Relaxed point defects in NaAuPbIn3 (P4/nmm)

Each is one defect in a periodic cell, named by the atoms that it adds and removes. Nearby atoms may have rearranged, and its site needn't be the most stable one. Unless it was free, the lattice is the bulk crystal's, which may come from another functional.

One interstitial H atom (Au8HIn24Na8Pb8), relaxed in r2SCAN with the lattice free:
49
Lattice="9.3112 0 0 0 9.3136 0.0726 -4.6556 -4.5439 14.7117" pbc="T T T"
In 3.478 1.15 0.014
In 8.167 1.15 0.014
In 5.823 3.499 0.05
In 1.167 3.468 0.056
Au 5.823 1.13 1.615
Au 1.167 1.139 1.687
Au 1.167 5.817 1.662
Au 5.823 5.826 1.68
In 3.506 1.115 3.28
In 8.139 1.115 3.28
In 1.167 3.47 3.308
In 5.823 3.456 3.27
In 3.5 5.796 3.323
In 8.145 5.796 3.323
In 1.167 8.108 3.355
In 5.823 8.123 3.353
Pb -1.204 3.433 5.338
Pb 3.538 3.433 5.338
Pb -1.152 -1.22 5.355
Pb 3.486 -1.22 5.355
Na 5.823 1.11 6.043
Na 1.167 5.677 6.034
Na 1.167 1.15 6.08
Na 5.823 5.783 6.102
H 1.167 4.444 8.089
Na -1.234 -0.993 8.663
Na 3.568 -0.993 8.663
Na -1.023 3.619 8.655
Na 3.357 3.619 8.655
Pb 1.167 6.13 9.246
Pb 5.823 1.351 9.361
Pb 5.823 5.937 9.428
Pb 1.167 1.226 9.465
In -1.106 -3.349 11.391
In 3.44 -3.349 11.391
In -3.489 -1.03 11.432
In -1.206 1.308 11.489
In 3.54 1.308 11.489
In -3.489 3.642 11.473
In 1.167 3.648 11.479
In 1.167 -0.955 11.597
Au -1.193 -1.052 13.12
Au 3.527 -1.052 13.12
Au -1.173 3.641 13.112
Au 3.507 3.641 13.112
In -1.153 1.299 14.748
In 3.487 1.299 14.748
In 1.167 3.6 14.742
In -3.489 3.629 14.767
